Relaxed structures from a DFT study of the aqueous equilibrium [Hg(H2O)6]²⁺ + NH2OH ⇌ [Hg(NH2OH)(H2O)5]²⁺ + H2O; ligand, in any protonation state: hydroxylamine

They can include metastable forms and fragments. Learned potentials proposed many of the starting structures.

A dissolved species (13 H, 1 Hg, 1 N and 6 O atoms, charge +2, singlet), relaxed in B3LYP-D4 in a continuum of water:
21
pbc="F F F"
Hg -0.076 0.213 -0.302
N -1.562 0.899 1.218
O -1.688 0.096 2.367
H -1.324 1.852 1.519
H -2.488 0.939 0.777
O -1.601 -1.588 -1.205
O 1.614 -1.064 -1.234
O -0.186 1.092 -2.565
O 0.482 -1.353 1.832
O 1.731 1.919 0.03
H -0.905 -0.513 2.346
H -2.118 -1.962 -0.473
H -1.059 -2.327 -1.527
H 2.115 -0.54 -1.882
H 2.262 -1.322 -0.556
H -1.114 1.172 -2.843
H 0.157 2.001 -2.581
H 1.326 -1.195 2.284
H 0.434 -2.311 1.685
H 2.526 1.47 0.362
H 1.474 2.523 0.747

A dissolved species (11 H, 1 Hg, 1 N and 5 O atoms, charge +2, singlet), relaxed in B3LYP-D4 in a continuum of water:
18
pbc="F F F"
Hg 0.057 -0.081 0.183
N -1.89 -0.309 -0.853
O -1.783 0.107 -2.193
H -2.183 -1.294 -0.821
H -2.603 0.256 -0.373
O 1.228 0.036 -2.03
O 1.937 -1.234 0.915
O 1.143 1.887 0.915
O -0.569 -0.284 2.577
H 2.215 -1.907 0.27
H 1.389 2.448 0.16
H -1.175 -1.034 2.693
H 1.753 0.852 -2.074
H 0.504 0.17 -2.667
H -1.089 0.495 2.836
H 1.985 1.654 1.342
H 1.735 -1.725 1.73
H -2.654 -0.04 -2.609

A dissolved species (9 H, 1 Hg, 1 N and 4 O atoms, charge +2, singlet), relaxed in B3LYP-D4 in a continuum of water:
15
pbc="F F F"
Hg 0.018 -0.073 -0.255
N 1.681 -1.381 0.209
O 1.516 -1.944 1.487
H 1.737 -2.129 -0.496
H 2.556 -0.84 0.177
O -1.622 0.189 -1.813
O -1.78 0.182 1.29
O 0.195 2.289 -0.135
H -2.046 1.061 -1.724
H -1.437 0.337 2.186
H 0.993 2.603 -0.593
H -1.262 0.168 -2.718
H -2.29 -0.643 1.357
H -0.548 2.699 -0.612
H 2.291 -2.517 1.641

A dissolved species (13 H, 1 Hg, 1 N and 6 O atoms, charge +2, singlet), relaxed in B3LYP-D4 in a continuum of water:
21
pbc="F F F"
Hg -0.194 -0.176 0.138
N -0.53 1.917 0.847
O 0.18 2.921 0.162
H -0.261 1.98 1.836
H -1.531 2.137 0.785
O -1.159 -1.799 1.709
O 0.424 -2.041 -1.055
O 2.173 -0.385 1.023
O 1.037 1.264 -1.758
O -2.232 -0.239 -1.335
H -0.163 -2.788 -0.845
H 2.589 0.491 0.966
H -0.443 -2.301 2.133
H -2.904 -0.799 -0.913
H 1.979 1.072 -1.887
H 0.561 2.473 -0.637
H 2.139 -0.576 1.975
H 0.632 1.22 -2.639
H -2.007 -0.707 -2.156
H -1.601 -1.334 2.438
H 1.313 -2.33 -0.786

A dissolved species with 12 outer waters (37 H, 1 Hg, 1 N and 18 O atoms, charge +2, singlet), relaxed in B3LYP-D4 in a continuum of water:
57
pbc="F F F"
Hg -0.729 -0.07 -0.581
N -1.433 2.055 -0.463
O -0.714 2.946 -1.292
H -1.364 2.422 0.503
H -2.418 2.091 -0.749
O -1.848 -1.134 1.469
O -0.023 -2.13 -1.186
O 1.111 -0.022 1.158
O 0.529 1.073 -2.588
O -2.874 -0.453 -1.946
H -0.174 -2.714 -0.394
H 1.764 0.704 0.959
H -1.332 -1.969 1.532
H -3.469 -0.823 -1.249
H 1.489 0.877 -2.452
H -0.196 2.351 -1.912
H 0.593 0.26 1.953
H 0.229 0.599 -3.408
H -2.623 -1.208 -2.52
H -1.504 -0.533 2.174
H 0.968 -2.125 -1.315
O 2.913 1.844 0.473
H 2.383 2.668 0.383
H 3.052 1.501 -0.437
O -0.339 -0.279 -4.764
H -1.016 0.214 -5.252
H -0.807 -1.066 -4.395
O 1.177 4.014 0.449
H 1.459 4.927 0.288
H 0.562 3.786 -0.285
O 2.29 -2.402 1.422
H 2.934 -2.454 2.145
H 1.916 -1.478 1.44
O -0.846 3.23 2.165
H -1.379 3.956 2.522
H -0.066 3.65 1.732
O -4.274 -1.394 0.229
H -4.939 -0.78 0.576
H -3.483 -1.278 0.807
O -0.244 -3.38 1.178
H 0.698 -3.214 1.427
H -0.418 -4.319 1.339
O -1.543 -2.379 -3.457
H -1.731 -3.262 -3.806
H -0.95 -2.502 -2.68
O 3.102 0.494 -1.956
H 3.057 -0.467 -1.728
H 3.817 0.584 -2.604
O 2.655 -2.112 -1.257
H 2.738 -2.31 -0.29
H 3.105 -2.834 -1.722
O -0.63 0.672 3.121
H -0.416 0.611 4.082
H -0.745 1.627 2.908
O -0.012 0.376 5.793
H 0.735 0.927 6.081
H -0.74 0.631 6.382

A dissolved species with 12 outer waters (33 H, 1 Hg, 1 N and 16 O atoms, charge +2, singlet), relaxed in B3LYP-D4 in a continuum of water:
51
pbc="F F F"
Hg -0.371 -1.152 -1.099
N 0.929 -1.571 0.508
O 0.47 -2.618 1.339
H 1.874 -1.806 0.125
H 1.036 -0.709 1.088
O -1.558 -1.127 -2.83
O -1.865 0.39 0.389
O 0.844 0.978 -1.913
H -2.554 -1.213 -2.626
H -1.246 1.148 0.494
H 1.762 0.735 -2.179
H -1.427 -0.24 -3.295
H -1.838 -0.126 1.238
H 0.334 1.179 -2.729
H 1.212 -2.758 2.013
O 3.606 -1.778 -0.361
H 3.861 -1.299 0.458
H 3.616 -1.104 -1.073
O 1.411 0.722 2.154
H 0.849 0.661 2.957
H 1.004 1.412 1.579
O -1.681 -1.201 2.584
H -1.224 -0.675 3.276
H -0.993 -1.813 2.249
O -0.247 0.405 4.383
H 0.145 -0.006 5.171
H -0.696 1.2 4.712
O -4.083 1.061 -0.934
H -4.807 1.357 -0.362
H -3.318 0.845 -0.335
O -1.094 1.242 -3.857
H -1.808 1.855 -3.525
H -1.057 1.351 -4.82
O 0.13 2.3 0.328
H 0.077 3.264 0.248
H 0.461 1.959 -0.541
O 2.515 -2.864 2.976
H 3.052 -2.055 2.785
H 2.275 -2.798 3.913
O -3.049 2.759 -2.828
H -3.455 2.207 -2.114
H -2.717 3.55 -2.378
O 3.414 0.139 -2.445
H 3.518 -0.287 -3.311
H 4.088 0.837 -2.43
O 3.787 -0.58 2.157
H 4.504 -0.139 2.637
H 3.011 0.032 2.186
O -4.101 -1.242 -2.36
H -4.36 -1.992 -1.804
H -4.236 -0.434 -1.801
